Relaxed structures: Au2MgSiTe4

In Au2MgSiTe4, every Au atom was replaced by Na, K or Cu. Each began in the structure of Au2MgSiTe4, and the atoms and the lattice relaxed within its symmetry.

Au2MgSiTe4 (I-4), relaxed in PBEsol (our DFT code):
{"group": "I-4", "cell": {"a": 6.199, "c": 12.451}, "sites": [["Au", "2a", 0, 0, 0], ["Au", "2d", 0, 0.5, 0.75], ["Mg", "2b", 0, 0, 0.5], ["Si", "2c", 0, 0.5, 0.25], ["Te", "8g", 0.2323, 0.7441, 0.1318]]}

Au2MgSiTe4 (I-4), relaxed in LDA (GPAW):
{"group": "I-4", "cell": {"a": 6.131, "c": 12.345}, "sites": [["Au", "2a", 0, 0, 0], ["Au", "2d", 0, 0.5, 0.75], ["Mg", "2b", 0, 0, 0.5], ["Si", "2c", 0, 0.5, 0.25], ["Te", "8g", 0.2334, 0.7443, 0.1313]]}

Au2MgSiTe4 (I-4), relaxed in PBE0+SOC (our DFT code):
{"group": "I-4", "cell": {"a": 6.235, "c": 12.477}, "sites": [["Au", "2a", 0, 0, 0], ["Au", "2d", 0, 0.5, 0.75], ["Mg", "2b", 0, 0, 0.5], ["Si", "2c", 0, 0.5, 0.25], ["Te", "8g", 0.2312, 0.7399, 0.1321]]}

Au2MgSiTe4 (I-4), relaxed in WC (SIESTA):
{"group": "I-4", "cell": {"a": 6.229, "c": 12.493}, "sites": [["Au", "2a", 0, 0, 0], ["Au", "2d", 0, 0.5, 0.75], ["Mg", "2b", 0, 0, 0.5], ["Si", "2c", 0, 0.5, 0.25], ["Te", "8g", 0.2329, 0.7431, 0.1317]]}

Na2MgSiTe4 (I-4), relaxed in r2SCAN (GPAW) (doubtful: it relaxed to a cell whose proportions differ from the given one's by over 8%):
{"group": "I-4", "cell": {"a": 7.276, "c": 10.418}, "sites": [["Mg", "2b", 0, 0, 0.5], ["Na", "2a", 0, 0, 0], ["Na", "2d", 0, 0.5, 0.75], ["Si", "2c", 0, 0.5, 0.25], ["Te", "8g", 0.1933, 0.2781, 0.3771]]}

K2MgSiTe4 (I-4), relaxed in LDA (GPAW):
{"group": "I-4", "cell": {"a": 7.923, "c": 8.575}, "sites": [["K", "2a", 0, 0, 0], ["K", "2d", 0, 0.5, 0.75], ["Mg", "2b", 0, 0, 0.5], ["Si", "2c", 0, 0.5, 0.25], ["Te", "8g", 0.1638, 0.2819, 0.3971]]}

K2MgSiTe4 (I-4), relaxed in r2SCAN (GPAW):
{"group": "I-4", "cell": {"a": 8.039, "c": 9.112}, "sites": [["K", "2a", 0, 0, 0], ["K", "2d", 0, 0.5, 0.75], ["Mg", "2b", 0, 0, 0.5], ["Si", "2c", 0, 0.5, 0.25], ["Te", "8g", 0.1585, 0.2822, 0.3922]]}

K2MgSiTe4 (I-4), relaxed in HSE06 (our DFT code):
{"group": "I-4", "cell": {"a": 8.024, "c": 9.255}, "sites": [["K", "2a", 0, 0, 0], ["K", "2d", 0, 0.5, 0.75], ["Mg", "2b", 0, 0, 0.5], ["Si", "2c", 0, 0.5, 0.25], ["Te", "8g", 0.1567, 0.2829, 0.3913]]}

K2MgSiTe4 (I-4), relaxed in PBE0+SOC (our DFT code):
{"group": "I-4", "cell": {"a": 8.027, "c": 9.24}, "sites": [["K", "2a", 0, 0, 0], ["K", "2d", 0, 0.5, 0.75], ["Mg", "2b", 0, 0, 0.5], ["Si", "2c", 0, 0.5, 0.25], ["Te", "8g", 0.1571, 0.2829, 0.3915]]}

K2MgSiTe4 (I-4), relaxed in WC (SIESTA):
{"group": "I-4", "cell": {"a": 8.059, "c": 8.712}, "sites": [["K", "2a", 0, 0, 0], ["K", "2d", 0, 0.5, 0.75], ["Mg", "2b", 0, 0, 0.5], ["Si", "2c", 0, 0.5, 0.25], ["Te", "8g", 0.1635, 0.2836, 0.3974]]}

Cu2MgSiTe4 (I-4), relaxed in r2SCAN (GPAW):
{"group": "I-4", "cell": {"a": 6.055, "c": 12.129}, "sites": [["Cu", "2a", 0, 0, 0], ["Cu", "2d", 0, 0.5, 0.75], ["Mg", "2b", 0, 0, 0.5], ["Si", "2c", 0, 0.5, 0.25], ["Te", "8g", 0.2319, 0.7604, 0.1308]]}

Cu2MgSiTe4 (I-4), relaxed in HSE06 (our DFT code):
{"group": "I-4", "cell": {"a": 6.084, "c": 12.149}, "sites": [["Cu", "2a", 0, 0, 0], ["Cu", "2d", 0, 0.5, 0.75], ["Mg", "2b", 0, 0, 0.5], ["Si", "2c", 0, 0.5, 0.25], ["Te", "8g", 0.2301, 0.7556, 0.1313]]}

Cu2MgSiTe4 (I-4), relaxed in PBE0+SOC (our DFT code):
{"group": "I-4", "cell": {"a": 6.082, "c": 12.152}, "sites": [["Cu", "2a", 0, 0, 0], ["Cu", "2d", 0, 0.5, 0.75], ["Mg", "2b", 0, 0, 0.5], ["Si", "2c", 0, 0.5, 0.25], ["Te", "8g", 0.2302, 0.7557, 0.1313]]}
